Relaxed crystal structures

Nb4Ni5Sn5 (I-4), relaxed in r2SCAN:
{"group": "I-4", "cell": {"a": 9.363, "c": 5.951}, "sites": [["Nb", "8g", 0.0981, 0.1995, 0.2546], ["Ni", "2a", 0, 0, 0], ["Ni", "8g", 0.1072, 0.7133, 0.4771], ["Sn", "2c", 0, 0.5, 0.25], ["Sn", "8g", 0.0899, 0.2193, 0.757]]}

Bi2Sn3Te6 (R-3m), relaxed in r2SCAN:
{"group": "R-3m", "cell": {"a": 4.465, "c": 65.421}, "sites": [["Bi", "6c", 0, 0, 0.4499], ["Sn", "3a", 0, 0, 0], ["Sn", "6c", 0, 0, 0.2763], ["Te", "6c", 0, 0, 0.0851], ["Te", "6c", 0, 0, 0.1912], ["Te", "6c", 0, 0, 0.3617]]}

CsAs2Te4 (P1), relaxed in r2SCAN:
{"group": "P1", "cell": {"a": 7.379, "b": 7.758, "c": 10.342, "alpha": 77.71, "beta": 77.97, "gamma": 80.04}, "sites": [["Cs", "1a", 0, 0, 0], ["Cs", "1a", 0.2791, 0.318, 0.5899], ["As", "1a", 0.0618, 0.9483, 0.4832], ["As", "1a", 0.5324, 0.4719, 0.2314], ["As", "1a", 0.6828, 0.5929, 0.8729], ["As", "1a", 0.7006, 0.6591, 0.479], ["Te", "1a", 0.0225, 0.5222, 0.9508], ["Te", "1a", 0.0439, 0.6994, 0.3458], ["Te", "1a", 0.2365, 0.7874, 0.6789], ["Te", "1a", 0.5181, 0.3281, 0.0222], ["Te", "1a", 0.5217, 0.7956, 0.1086], ["Te", "1a", 0.7031, 0.9317, 0.5918], ["Te", "1a", 0.7442, 0.3812, 0.6784], ["Te", "1a", 0.8931, 0.3644, 0.2267]]}
